Relaxed surfaces of S2BrPZn4 (Pmn21)

Miller indices refer to the conventional cell with roughly a = 7.9 Å, b = 6.8 Å, c = 6.5 Å. A slab's termination, or an adsorbate's site, needn't be the most stable one. Unless it was free, the lattice is the bulk crystal's, which may come from another functional.

A (110) slab (4 Br, 4 P, 8 S and 16 Zn atoms), relaxed in r2SCAN:
32
Lattice="6.4329 0 0 0 10.3505 0 0 0 23.371" pbc="T T F"
Br 3.186 2.175 6.923
S 6.432 10.226 7.219
Zn 0.79 1.927 7.62
Zn 4.345 0.185 7.964
S 3.216 5.868 8.199
P 6.356 3.702 8.667
Zn 1.062 5.653 8.732
Zn 4.084 3.889 8.931
Zn 0.936 9.345 9.134
Zn 4.051 7.438 9.618
P 3.162 9.552 9.591
S 6.393 7.353 9.863
Zn 0.78 3.203 10.751
S 3.126 2.934 10.866
Zn 3.632 0.663 11.29
Br 6.345 0.775 11.29
Br 3.129 6.646 12.081
Zn 0.416 6.759 12.081
S 6.343 4.488 12.505
Zn 3.996 4.218 12.62
S 3.176 0.069 13.508
P 6.379 8.219 13.78
Zn 0.834 10.334 13.753
Zn 4.152 8.427 14.237
Zn 0.867 3.533 14.44
Zn 4.279 1.768 14.639
P 3.14 3.719 14.704
S 0 1.553 15.172
Zn 1.129 7.236 15.407
Zn 4.007 5.494 15.751
S 3.215 7.546 16.152
Br 6.403 5.246 16.448

A (120) slab (8 Br, 8 P, 16 S and 32 Zn atoms), relaxed in r2SCAN:
64
Lattice="6.4329 0 0 0 17.0012 0 0 0 27.5707" pbc="T T F"
S 0.036 0.785 6.851
Br 3.203 3.096 7.245
Zn 4.384 0.908 7.632
Zn 0.809 2.628 7.86
Zn 0.93 16.206 8.294
S 0.026 14.121 8.372
Zn 4.434 14.747 8.946
P 3.12 16.553 8.898
P 6.371 4.059 9.345
S 3.229 6.264 9.553
Zn 4.101 4.164 9.676
S 0.02 10.728 9.884
Zn 1.072 5.91 10.001
Br 3.197 12.943 10.313
Zn 0.435 12.962 10.353
Zn 4.419 10.667 10.716
Zn 3.568 0.456 10.975
Br 6.308 0.511 10.987
Zn 0.78 2.993 11.207
S 3.126 2.722 11.275
Zn 4.069 7.326 11.384
Zn 0.942 9.375 11.475
S 6.415 7.201 11.585
P 3.163 9.344 11.992
P 6.375 13.865 12.407
Zn 4.129 13.988 12.785
S 3.118 16.114 12.822
Zn 0.773 15.926 12.889
S 6.348 3.659 13.266
Zn 4.009 3.402 13.354
Br 3.147 5.861 13.52
Zn 0.444 5.966 13.518
Zn 3.66 10.203 14.052
Br 6.363 10.309 14.051
Zn 0.793 12.768 14.217
S 3.132 12.51 14.304
S 6.334 0.055 14.749
Zn 3.989 0.243 14.682
Zn 0.912 2.181 14.786
P 3.158 2.304 15.164
P 6.38 6.826 15.579
S 3.199 8.969 15.986
Zn 4.158 6.795 16.096
Zn 0.853 8.843 16.187
S 6.342 13.448 16.296
Zn 3.996 13.176 16.364
Zn 0.352 15.713 16.595
Br 3.092 15.658 16.583
Zn 1.202 5.502 16.855
Zn 3.651 3.208 17.218
Br 6.414 3.227 17.258
Zn 4.288 10.26 17.57
S 3.236 5.441 17.687
Zn 0.884 12.005 17.895
S 0.013 9.905 18.017
P 3.155 12.111 18.226
Zn 1.218 1.422 18.624
P 6.337 16.618 18.672
S 3.243 2.049 19.199
Zn 4.146 16.965 19.276
Zn 4.025 13.542 19.711
Zn 1.167 15.262 19.939
Br 6.42 13.073 20.326
S 3.253 15.384 20.72

A (010) slab (4 Br, 4 P, 8 S and 16 Zn atoms), relaxed in r2SCAN:
32
Lattice="6.4329 0 0 0 7.7869 0 0 0 25.4398" pbc="T T F"
S 0.06 2.003 6.817
S 0.06 5.784 6.817
Zn 4.451 1.673 7.547
Zn 4.451 6.114 7.547
Zn 0.921 0 7.559
Zn 0.465 3.893 8.125
Br 3.221 3.893 8.087
P 3.128 0 8.213
P 6.381 3.893 10.369
Zn 3.6 0 10.468
Br 6.325 0 10.49
Zn 4.14 3.893 10.789
S 3.13 1.958 11.65
Zn 0.788 2.193 11.625
Zn 0.788 5.594 11.625
S 3.13 5.829 11.65
Zn 4.005 1.701 13.815
S 6.346 1.935 13.79
S 6.346 5.851 13.79
Zn 4.005 6.086 13.815
Zn 0.923 0 14.651
Zn 0.384 3.893 14.972
Br 3.108 3.893 14.95
P 3.164 0 15.071
P 6.344 3.893 17.227
Zn 3.681 0 17.315
Br 0.005 0 17.353
Zn 1.235 2.221 17.893
Zn 4.137 3.893 17.881
Zn 1.235 5.566 17.893
S 3.276 1.891 18.623
S 3.276 5.896 18.623

A (230) slab (12 Br, 12 P, 24 S and 48 Zn atoms), relaxed in r2SCAN:
96
Lattice="6.4329 0 0 0 27.0502 0 0 0 25.8087" pbc="T T F"
P 0.057 20.613 6.713
S 0.037 0.474 6.788
Br 3.216 2.803 6.954
S 3.204 23.066 6.998
Zn 1.016 22.554 7.343
Zn 4.436 21.206 7.39
Zn 4.389 0.626 7.586
Zn 0.823 2.403 7.593
Zn 0.99 26.196 8.425
Zn 4.109 24.359 8.604
S 0.013 10.638 8.769
Zn 0.752 20.076 8.794
S 0 24.154 8.838
P 6.374 3.962 8.941
S 3.23 6.196 8.895
Br 3.189 12.969 8.928
Br 6.325 17.415 8.976
S 3.164 19.82 9.008
P 3.187 26.427 8.998
Zn 4.096 4.102 9.203
Zn 1.078 5.866 9.37
Zn 4.362 10.785 9.561
Zn 0.767 12.588 9.553
Zn 4.008 17.849 9.568
Zn 0.941 9.412 10.499
Zn 4.058 7.447 10.598
S 6.404 7.314 10.822
Zn 3.599 0.498 10.947
S 3.138 2.816 10.944
Zn 0.798 3.098 10.9
S 6.363 20.866 10.877
Zn 0.43 23.176 10.93
Br 6.337 0.635 10.985
P 3.17 9.532 10.977
P 6.384 14.113 10.962
S 3.145 16.318 10.994
Zn 4.022 20.701 11.036
Br 3.139 23.146 10.958
Zn 0.789 16.234 11.085
Zn 4.109 14.169 11.175
Zn 0.877 19.67 12.641
S 6.345 17.5 12.83
Zn 3.996 17.66 12.806
Zn 4.014 3.709 12.898
S 6.354 4.007 12.876
Br 3.141 6.223 12.878
Zn 0.437 6.32 12.886
Zn 3.654 10.643 12.922
Br 6.357 10.74 12.93
S 3.138 12.956 12.933
Zn 0.798 13.254 12.911
P 3.142 19.761 12.927
P 6.358 24.252 12.882
Zn 0.78 26.353 13.003
S 3.128 26.513 12.978
Zn 4.093 24.343 13.167
Zn 0.893 2.794 14.634
Zn 4.006 0.729 14.724
S 6.361 0.645 14.815
P 3.167 2.85 14.847
P 6.386 7.431 14.832
Br 3.121 16.328 14.823
Zn 0.805 23.312 14.773
Zn 4.014 13.865 14.908
S 6.355 14.147 14.864
Zn 0.382 16.465 14.861
Zn 3.646 20.837 14.879
Br 6.356 20.867 14.851
S 3.147 23.148 14.931
S 3.187 9.649 14.987
Zn 0.842 9.516 15.211
Zn 4.157 7.551 15.31
Zn 1.146 6.178 16.248
Zn 0.792 26.164 16.241
Zn 3.983 4.375 16.256
Zn 4.294 11.097 16.438
Zn 0.88 12.861 16.605
P 6.404 17.586 16.811
S 6.381 24.194 16.801
Br 3.109 26.598 16.833
Br 6.405 3.993 16.881
S 0.014 10.767 16.914
P 3.158 13.001 16.868
S 3.229 6.325 17.04
S 3.217 19.859 16.971
Zn 3.969 23.937 17.015
Zn 0.892 19.655 17.205
Zn 4.206 17.817 17.384
Zn 4.039 14.56 18.216
Zn 1.172 16.337 18.223
Zn 1.219 22.807 18.419
Zn 4.233 21.459 18.465
S 6.42 20.948 18.811
Br 6.432 14.16 18.854
S 3.253 16.489 19.021
P 3.273 23.401 19.096
